Relaxed structures from a DFT study of SiMe4 adsorbed on W(110), with half a layer of O in threefold hollows (2×1)

They can include metastable forms and reference structures, such as a clean host or a free molecule. Learned potentials proposed many of the starting structures, and made any amorphous part.

A slab (C4H12O8SiW64), relaxed in r2SCAN+rVV10 with the first 32 atoms held:
89
Lattice="10.9511 0 0 -3.6504 10.3248 0 0 0 29" pbc="T T F"
W 0.913 1.291 5
W 3.65 1.291 5
W 6.388 1.291 5
W 9.126 1.291 5
W 0 3.872 5
W 2.738 3.872 5
W 5.476 3.872 5
W 8.213 3.872 5
W -0.913 6.453 5
W 1.825 6.453 5
W 4.563 6.453 5
W 7.301 6.453 5
W -1.825 9.034 5
W 0.913 9.034 5
W 3.65 9.034 5
W 6.388 9.034 5
W 0 0 7.235
W 2.738 0 7.235
W 5.476 0 7.235
W 8.213 0 7.235
W -0.913 2.581 7.235
W 1.825 2.581 7.235
W 4.563 2.581 7.235
W 7.301 2.581 7.235
W -1.825 5.162 7.235
W 0.913 5.162 7.235
W 3.65 5.162 7.235
W 6.388 5.162 7.235
W -2.738 7.744 7.235
W 0 7.744 7.235
W 2.738 7.744 7.235
W 5.476 7.744 7.235
W 0.903 1.301 9.5
W 3.632 1.303 9.461
W 6.379 1.3 9.499
W 9.108 1.301 9.46
W -0.01 3.882 9.499
W 2.719 3.883 9.462
W 5.465 3.881 9.498
W 8.196 3.883 9.46
W -0.923 6.462 9.501
W 1.807 6.464 9.461
W 4.553 6.463 9.498
W 7.284 6.465 9.461
W -1.836 9.044 9.502
W 0.895 9.046 9.46
W 3.641 9.044 9.499
W 6.371 9.046 9.461
W 5.378 0.084 11.663
W 10.854 0.084 11.663
W 1.84 2.558 11.719
W 7.316 2.555 11.712
W 4.463 2.666 11.665
W 9.94 2.664 11.662
W 0.927 5.138 11.717
W 6.4 5.137 11.707
W 3.549 5.246 11.663
W 9.024 5.242 11.667
W 0.017 7.721 11.714
W 5.487 7.72 11.711
W 2.638 7.828 11.663
W 8.112 7.826 11.671
W -0.896 10.303 11.716
W 4.58 10.3 11.717
O 1.334 0.908 12.857
O 6.81 0.908 12.856
O 0.419 3.49 12.859
O 5.904 3.49 12.856
O -0.489 6.077 12.856
O 4.991 6.069 12.855
O -1.393 8.659 12.854
O 4.072 8.65 12.856
H 8.231 4.288 14.337
H 7.125 7.185 14.279
H 5.371 4.849 15.22
H -2.443 7.747 15.223
H -1.327 4.859 15.259
C 7.5 7.334 15.301
C 8.602 4.485 15.351
H 6.857 8.083 15.77
H 8.637 3.52 15.865
C 5.729 5.023 16.238
Si 7.472 5.7 16.225
H 5.035 5.717 16.72
H 5.677 4.073 16.776
C 8.081 5.972 17.973
H -1.852 6.367 17.98
H 8.084 5.038 18.539
H 7.446 6.682 18.508

A slab (C4H12O8SiW64), relaxed in r2SCAN+rVV10 with the first 32 atoms held:
89
Lattice="10.9511 0 0 -3.6504 10.3248 0 0 0 29" pbc="T T F"
W 0.913 1.291 5
W 3.65 1.291 5
W 6.388 1.291 5
W 9.126 1.291 5
W 0 3.872 5
W 2.738 3.872 5
W 5.476 3.872 5
W 8.213 3.872 5
W -0.913 6.453 5
W 1.825 6.453 5
W 4.563 6.453 5
W 7.301 6.453 5
W -1.825 9.034 5
W 0.913 9.034 5
W 3.65 9.034 5
W 6.388 9.034 5
W 0 0 7.235
W 2.738 0 7.235
W 5.476 0 7.235
W 8.213 0 7.235
W -0.913 2.581 7.235
W 1.825 2.581 7.235
W 4.563 2.581 7.235
W 7.301 2.581 7.235
W -1.825 5.162 7.235
W 0.913 5.162 7.235
W 3.65 5.162 7.235
W 6.388 5.162 7.235
W -2.738 7.744 7.235
W 0 7.744 7.235
W 2.738 7.744 7.235
W 5.476 7.744 7.235
W 0.904 1.3 9.5
W 3.633 1.302 9.461
W 6.378 1.301 9.501
W 9.108 1.302 9.462
W -0.008 3.881 9.501
W 2.719 3.883 9.46
W 5.466 3.882 9.5
W 8.195 3.882 9.461
W -0.922 6.462 9.499
W 1.806 6.465 9.459
W 4.554 6.463 9.497
W 7.283 6.464 9.461
W -1.835 9.044 9.499
W 0.894 9.046 9.461
W 3.64 9.044 9.5
W 6.37 9.046 9.461
W 5.378 0.084 11.665
W 10.851 0.081 11.663
W 1.84 2.557 11.716
W 7.317 2.556 11.719
W 4.466 2.664 11.663
W 9.938 2.663 11.665
W 0.928 5.138 11.715
W 6.405 5.138 11.717
W 3.552 5.249 11.652
W 9.027 5.245 11.664
W 0.016 7.718 11.717
W 5.49 7.719 11.717
W 2.639 7.83 11.662
W 8.114 7.827 11.663
W -0.897 10.3 11.716
W 4.577 10.3 11.719
O 1.333 0.906 12.854
O 6.809 0.908 12.86
O 0.423 3.49 12.858
O 5.9 3.49 12.859
O -0.491 6.07 12.857
O 4.987 6.067 12.856
O 4.071 8.65 12.858
O -1.403 8.651 12.856
H 3.436 2.918 14.313
H 2.581 5.909 14.378
H 1.992 2.438 15.21
H 1.105 5.385 15.197
C 3.023 2.78 15.323
H 5.333 5.052 15.314
C 2.138 5.702 15.361
H 3.599 1.981 15.796
H 2.119 6.651 15.903
Si 3.144 4.4 16.262
C 4.934 4.936 16.325
H 5.552 4.202 16.847
H 5.048 5.894 16.838
H 1.414 3.856 17.96
C 2.459 4.173 17.988
H 3.02 3.416 18.541
H 2.508 5.104 18.558

A slab (C4H12O8SiW64), relaxed in r2SCAN+rVV10 with the first 32 atoms held:
89
Lattice="10.9511 0 0 -3.6504 10.3248 0 0 0 29" pbc="T T F"
W 0.913 1.291 5
W 3.65 1.291 5
W 6.388 1.291 5
W 9.126 1.291 5
W 0 3.872 5
W 2.738 3.872 5
W 5.476 3.872 5
W 8.213 3.872 5
W -0.913 6.453 5
W 1.825 6.453 5
W 4.563 6.453 5
W 7.301 6.453 5
W -1.825 9.034 5
W 0.913 9.034 5
W 3.65 9.034 5
W 6.388 9.034 5
W 0 0 7.235
W 2.738 0 7.235
W 5.476 0 7.235
W 8.213 0 7.235
W -0.913 2.581 7.235
W 1.825 2.581 7.235
W 4.563 2.581 7.235
W 7.301 2.581 7.235
W -1.825 5.162 7.235
W 0.913 5.162 7.235
W 3.65 5.162 7.235
W 6.388 5.162 7.235
W -2.738 7.744 7.235
W 0 7.744 7.235
W 2.738 7.744 7.235
W 5.476 7.744 7.235
W 0.903 1.301 9.498
W 3.633 1.302 9.461
W 6.379 1.3 9.5
W 9.107 1.303 9.46
W -0.01 3.882 9.5
W 2.72 3.883 9.461
W 5.466 3.881 9.499
W 8.195 3.883 9.46
W -0.922 6.463 9.5
W 1.807 6.464 9.461
W 4.554 6.462 9.499
W 7.283 6.464 9.461
W -1.835 9.044 9.501
W 0.895 9.045 9.461
W 3.642 9.044 9.5
W 6.37 9.045 9.46
W 5.378 0.083 11.664
W 10.853 0.086 11.655
W 1.84 2.557 11.717
W 7.317 2.555 11.717
W 4.465 2.664 11.664
W 9.94 2.667 11.662
W 0.927 5.138 11.719
W 6.404 5.137 11.715
W 3.55 5.243 11.663
W 9.028 5.246 11.664
W 0.016 7.719 11.718
W 5.488 7.719 11.713
W 2.637 7.825 11.664
W 8.114 7.826 11.665
W -0.895 10.3 11.716
W 4.579 10.301 11.718
O 1.337 0.906 12.856
O 6.81 0.908 12.857
O 0.421 3.487 12.858
O 5.898 3.489 12.856
O -0.493 6.07 12.86
O 4.985 6.069 12.853
O 4.074 8.649 12.857
O -1.397 8.655 12.858
H 7.3 7.878 14.281
H 9.83 0.449 14.391
H 5.952 7.246 15.228
H 4.781 10.11 15.244
C 6.945 7.696 15.305
H -1.927 10.192 15.264
C 9.435 0.196 15.384
H 7.621 6.961 15.75
H 9.343 1.136 15.934
Si 6.931 9.316 16.251
C -2.29 10.022 16.281
H 1.393 0.653 16.81
H -1.591 9.343 16.775
H 5.301 8.597 17.983
C 6.313 9.008 17.991
H 6.955 8.3 18.519
H 6.291 9.934 18.571

A slab (C4H12O8SiW64), relaxed in r2SCAN+rVV10 with the first 32 atoms held:
89
Lattice="10.9511 0 0 -3.6504 10.3248 0 0 0 29" pbc="T T F"
W 0.913 1.291 5
W 3.65 1.291 5
W 6.388 1.291 5
W 9.126 1.291 5
W 0 3.872 5
W 2.738 3.872 5
W 5.476 3.872 5
W 8.213 3.872 5
W -0.913 6.453 5
W 1.825 6.453 5
W 4.563 6.453 5
W 7.301 6.453 5
W -1.825 9.034 5
W 0.913 9.034 5
W 3.65 9.034 5
W 6.388 9.034 5
W 0 0 7.235
W 2.738 0 7.235
W 5.476 0 7.235
W 8.213 0 7.235
W -0.913 2.581 7.235
W 1.825 2.581 7.235
W 4.563 2.581 7.235
W 7.301 2.581 7.235
W -1.825 5.162 7.235
W 0.913 5.162 7.235
W 3.65 5.162 7.235
W 6.388 5.162 7.235
W -2.738 7.744 7.235
W 0 7.744 7.235
W 2.738 7.744 7.235
W 5.476 7.744 7.235
W 0.903 1.3 9.499
W 3.633 1.301 9.46
W 6.379 1.301 9.5
W 9.108 1.302 9.461
W -0.009 3.881 9.5
W 2.72 3.883 9.46
W 5.465 3.881 9.5
W 8.195 3.882 9.461
W -0.921 6.462 9.499
W 1.807 6.465 9.46
W 4.554 6.463 9.499
W 7.283 6.464 9.461
W -1.834 9.044 9.5
W 0.894 9.045 9.46
W 3.641 9.044 9.5
W 6.37 9.046 9.461
W 5.377 0.084 11.664
W 10.851 0.082 11.663
W 1.838 2.556 11.712
W 7.316 2.556 11.718
W 4.463 2.663 11.664
W 9.937 2.662 11.664
W 0.927 5.139 11.717
W 6.406 5.138 11.715
W 3.552 5.247 11.659
W 9.027 5.245 11.664
W 0.017 7.718 11.718
W 5.491 7.719 11.717
W 2.64 7.829 11.661
W 8.116 7.826 11.664
W -0.896 10.299 11.716
W 4.577 10.3 11.718
O 1.336 0.907 12.854
O 6.808 0.908 12.86
O 0.424 3.486 12.856
O 5.901 3.491 12.857
O -0.491 6.069 12.858
O 4.991 6.07 12.856
O 4.072 8.65 12.858
O -1.403 8.651 12.857
H 2.681 5.296 14.27
H 3.839 2.376 14.416
H 5.527 4.749 15.246
H 1.268 4.811 15.212
H 2.365 1.921 15.274
C 2.296 5.172 15.293
C 3.378 2.309 15.41
H 2.278 6.168 15.743
H 3.953 1.569 15.973
Si 3.397 3.987 16.247
C 5.145 4.65 16.265
H 5.195 5.633 16.738
H 5.817 3.982 16.81
H 1.717 3.428 17.992
C 2.738 3.817 17.991
H 2.726 4.781 18.505
H 3.353 3.134 18.581

A slab (C4H12O8SiW64), relaxed in rev-vdW-DF2 with the first 32 atoms held:
89
Lattice="10.9873 0 0 -3.6624 10.3589 0 0 0 29.0957" pbc="T T F"
W 0.916 1.295 5.017
W 3.662 1.295 5.017
W 6.409 1.295 5.017
W 9.156 1.295 5.017
W 0 3.885 5.017
W 2.747 3.885 5.017
W 5.494 3.885 5.017
W 8.24 3.885 5.017
W -0.916 6.474 5.017
W 1.831 6.474 5.017
W 4.578 6.474 5.017
W 7.325 6.474 5.017
W -1.831 9.064 5.017
W 0.916 9.064 5.017
W 3.662 9.064 5.017
W 6.409 9.064 5.017
W 0 0 7.259
W 2.747 0 7.259
W 5.494 0 7.259
W 8.24 0 7.259
W -0.916 2.59 7.259
W 1.831 2.59 7.259
W 4.578 2.59 7.259
W 7.325 2.59 7.259
W -1.831 5.179 7.259
W 0.916 5.179 7.259
W 3.662 5.179 7.259
W 6.409 5.179 7.259
W -2.747 7.77 7.259
W 0 7.77 7.259
W 2.747 7.77 7.259
W 5.494 7.77 7.259
W 0.905 1.305 9.529
W 3.643 1.309 9.489
W 6.399 1.305 9.528
W 9.137 1.307 9.489
W -0.011 3.894 9.528
W 2.727 3.897 9.49
W 5.482 3.894 9.527
W 8.222 3.897 9.488
W -0.927 6.484 9.53
W 1.812 6.487 9.489
W 4.567 6.484 9.527
W 7.307 6.488 9.489
W -1.843 9.074 9.531
W 0.897 9.077 9.489
W 3.652 9.074 9.528
W 6.391 9.077 9.489
W 5.391 0.091 11.7
W 10.885 0.09 11.701
W 1.841 2.571 11.75
W 7.335 2.568 11.744
W 4.474 2.68 11.701
W 9.968 2.679 11.7
W 0.924 5.16 11.748
W 6.416 5.158 11.738
W 3.556 5.269 11.7
W 9.05 5.266 11.703
W 5.499 7.75 11.743
W 0.011 7.751 11.746
W 2.642 7.86 11.701
W 8.134 7.858 11.707
W -0.905 10.341 11.748
W 4.589 10.338 11.748
O 1.34 0.915 12.902
O 6.835 0.915 12.9
O 0.424 3.505 12.902
O 5.924 3.505 12.899
O -0.489 6.101 12.9
O 5.007 6.092 12.898
O -1.399 8.69 12.899
O 4.088 8.683 12.901
H 7.181 7.166 14.348
H 8.357 4.303 14.436
H 5.415 4.743 15.232
H -1.292 4.927 15.426
C 7.463 7.323 15.408
H -2.532 7.8 15.417
C 8.68 4.505 15.474
H 6.735 8.029 15.836
H 8.736 3.532 15.987
C 5.74 4.918 16.268
Si 7.462 5.67 16.319
H 5.002 5.58 16.746
H 5.716 3.951 16.795
C 7.994 5.949 18.102
H -1.986 6.387 18.155
H 7.303 6.633 18.618
H 8.009 5.002 18.663

A slab (C4H12O8SiW64), relaxed in vdW-DF2 with the first 32 atoms held:
89
Lattice="11.2424 0 0 -3.7475 10.5994 0 0 0 29.7714" pbc="T T F"
W 0.937 1.325 5.133
W 3.747 1.325 5.133
W 6.558 1.325 5.133
W 9.369 1.325 5.133
W 0 3.975 5.133
W 2.811 3.975 5.133
W 5.622 3.975 5.133
W 8.431 3.975 5.133
W -0.937 6.625 5.133
W 1.873 6.625 5.133
W 4.684 6.625 5.133
W 7.495 6.625 5.133
W -1.874 9.274 5.133
W 0.937 9.274 5.133
W 3.747 9.274 5.133
W 6.558 9.274 5.133
W 0 0 7.428
W 2.811 0 7.428
W 5.622 0 7.428
W 8.431 0 7.428
W -0.937 2.65 7.428
W 1.873 2.65 7.428
W 4.684 2.65 7.428
W 7.495 2.65 7.428
W -1.874 5.299 7.428
W 0.937 5.299 7.428
W 3.747 5.299 7.428
W 6.558 5.299 7.428
W -2.811 7.95 7.428
W 0 7.95 7.428
W 2.811 7.95 7.428
W 5.622 7.95 7.428
W 3.728 1.339 9.712
W 9.35 1.337 9.711
W 2.791 3.988 9.713
W 8.413 3.987 9.71
W 1.854 6.638 9.712
W 7.476 6.638 9.71
W 0.918 9.288 9.712
W 6.539 9.288 9.71
W 0.929 1.335 9.754
W 6.55 1.335 9.754
W -0.008 3.985 9.753
W 5.612 3.984 9.752
W -0.946 6.634 9.754
W 4.676 6.635 9.752
W -1.883 9.285 9.754
W 3.739 9.285 9.753
W 5.506 0.091 11.975
W 11.128 0.092 11.975
W 1.903 2.621 12.029
W 7.524 2.619 12.024
W 4.569 2.742 11.977
W 10.19 2.741 11.974
W 0.965 5.27 12.027
W 6.584 5.269 12.017
W 3.63 5.391 11.975
W 9.252 5.389 11.974
W 0.03 7.92 12.026
W 5.648 7.92 12.021
W 2.695 8.041 11.976
W 8.315 8.042 11.974
W -0.907 10.57 12.028
W 4.714 10.569 12.027
O 1.374 0.924 13.181
O 6.997 0.924 13.18
O 0.437 3.574 13.181
O 6.066 3.576 13.18
O -0.498 6.227 13.18
O 5.129 6.223 13.179
O -1.432 8.875 13.179
O 4.187 8.872 13.18
H 8.425 4.509 14.905
H 7.203 7.511 14.895
H 5.495 5.055 15.673
H -1.467 5.154 15.844
C 8.769 4.733 15.921
C 7.588 7.604 15.917
H -2.645 8.021 15.854
H 6.953 8.331 16.434
H 8.842 3.779 16.452
C 5.814 5.194 16.71
Si 7.563 5.916 16.79
H 5.763 4.22 17.207
H 5.088 5.854 17.196
C 8.102 6.14 18.593
H -2.13 6.555 18.656
H 8.102 5.186 19.128
H 7.431 6.82 19.126
